Relaxed structures: Fd-3m Ge(110) on Fm-3m NaCl(100)

2 cells of Ge(110) on 3 of NaCl(100), with [1-10] along [011]; the film is strained by +4.1% and −1.9% in the plane and −0.9% along its normal. The learned potential PET-MAD placed the film on the substrate, for up to three pairs of terminations. DFT then relaxed up to 6 Å on each side of the interface, with the rest of the substrate held and the rest of the film rigid, and the same atoms of each slab alone.

The interface (Cl21Ge44H4Na21), relaxed in r2SCAN+rVV10:
90
Lattice="3.9255 0 0 0 11.7764 0 0 0 56" pbc="T T F"
Cl 1.966 1.96 7.531
Cl 1.966 5.886 7.531
Cl 1.966 9.811 7.531
Na 0.003 -0.001 7.637
Na 0.003 3.925 7.637
Na 0.003 7.85 7.637
Na 1.974 1.968 10.345
Na 1.974 5.893 10.345
Na 1.974 9.819 10.345
Cl 0.003 -0.001 10.376
Cl 0.003 3.925 10.376
Cl 0.003 7.85 10.376
Na 0 0 13.143
Cl 1.963 1.963 13.143
Na 0 3.925 13.143
Cl 1.963 5.888 13.143
Na 0 7.851 13.143
Cl 1.963 9.814 13.143
Cl 0 0 15.919
Na 1.963 1.963 15.919
Cl 0 3.925 15.919
Na 1.963 5.888 15.919
Cl 0 7.851 15.919
Na 1.963 9.814 15.919
Na 0 0 18.695
Cl 1.963 1.963 18.695
Na 0 3.925 18.695
Cl 1.963 5.888 18.695
Na 0 7.851 18.695
Cl 1.963 9.814 18.695
Cl 0.004 0.023 21.424
Na 1.967 1.974 21.491
Cl 0.004 3.971 21.506
Cl 0.004 7.842 21.523
Na 1.967 9.821 21.46
Na 1.967 5.924 21.561
Na 0.007 0.034 24.156
Na 0.007 3.911 24.236
Cl 1.97 9.882 24.182
Cl 1.97 1.946 24.268
Na 0.007 7.911 24.351
Cl 1.97 5.915 24.54
Ge 0.017 9.632 27.214
Ge 0.017 3.803 27.271
Ge 1.98 5.099 27.926
Ge 1.98 10.912 27.935
Ge 1.98 1.048 29.428
Ge 0.018 2.52 29.414
Ge 1.98 6.988 29.446
Ge 0.018 8.456 29.443
Ge 0.019 3.954 31.42
Ge 1.982 5.439 31.421
Ge 0.019 9.866 31.448
Ge 1.981 11.339 31.439
Ge 1.982 1.032 33.421
Ge 0.019 2.51 33.421
Ge 1.982 6.92 33.421
Ge 0.019 8.399 33.421
Ge 0.019 3.976 35.403
Ge 1.982 5.454 35.403
Ge 0.019 9.864 35.403
Ge 1.982 11.343 35.403
Ge 1.982 1.032 37.385
Ge 0.019 2.51 37.385
Ge 1.982 6.92 37.385
Ge 0.019 8.399 37.385
Ge 0.019 3.976 39.366
Ge 1.982 5.454 39.366
Ge 0.019 9.864 39.366
Ge 1.982 11.343 39.366
Ge 1.982 1.032 41.348
Ge 0.019 2.51 41.348
Ge 1.982 6.92 41.348
Ge 0.019 8.399 41.348
Ge 0.022 3.974 43.329
Ge 1.985 5.453 43.327
Ge 0.022 9.862 43.329
Ge 1.985 11.341 43.327
Ge 1.987 1.036 45.304
Ge 0.025 2.505 45.305
Ge 1.987 6.924 45.304
Ge 0.025 8.393 45.305
Ge 0.024 4.005 47.229
Ge 1.987 5.425 47.231
Ge 0.024 9.893 47.229
Ge 1.987 11.313 47.231
H 1.99 0.382 48.519
H 0.026 3.154 48.514
H 1.99 6.27 48.519
H 0.026 9.042 48.514

The strained slab of Fd-3m Ge(110) alone (Ge44H4), relaxed in r2SCAN+rVV10:
48
Lattice="3.9255 0 0 0 11.7764 0 0 0 34.56" pbc="T T F"
Ge 0.016 3.807 6.647
Ge 0.016 9.697 6.647
Ge 1.979 5.056 7.414
Ge 1.979 10.944 7.416
Ge 0.019 2.565 8.848
Ge 0.019 8.453 8.847
Ge 1.982 1.094 8.88
Ge 1.982 6.982 8.879
Ge 0.02 3.984 10.864
Ge 1.983 5.466 10.873
Ge 0.02 9.872 10.864
Ge 1.983 11.354 10.873
Ge 1.985 1.054 12.86
Ge 0.023 2.532 12.86
Ge 1.985 6.942 12.86
Ge 0.023 8.42 12.86
Ge 0.022 3.998 14.842
Ge 1.985 5.476 14.842
Ge 0.022 9.886 14.842
Ge 1.985 11.364 14.842
Ge 1.985 1.054 16.824
Ge 0.023 2.532 16.823
Ge 1.985 6.942 16.824
Ge 0.023 8.42 16.823
Ge 0.022 3.998 18.805
Ge 1.985 5.476 18.805
Ge 0.022 9.886 18.805
Ge 1.985 11.364 18.805
Ge 1.985 1.054 20.787
Ge 0.023 2.532 20.787
Ge 1.985 6.942 20.787
Ge 0.023 8.42 20.787
Ge 0.025 3.996 22.768
Ge 1.988 5.475 22.766
Ge 0.025 9.884 22.768
Ge 1.988 11.363 22.766
Ge 1.99 1.058 24.743
Ge 0.028 2.527 24.744
Ge 1.99 6.946 24.743
Ge 0.028 8.415 24.744
Ge 0.028 4.027 26.668
Ge 1.99 5.447 26.67
Ge 0.028 9.915 26.668
Ge 1.99 11.335 26.67
H 1.994 0.404 27.958
H 0.03 3.176 27.953
H 1.994 6.292 27.958
H 0.03 9.064 27.953
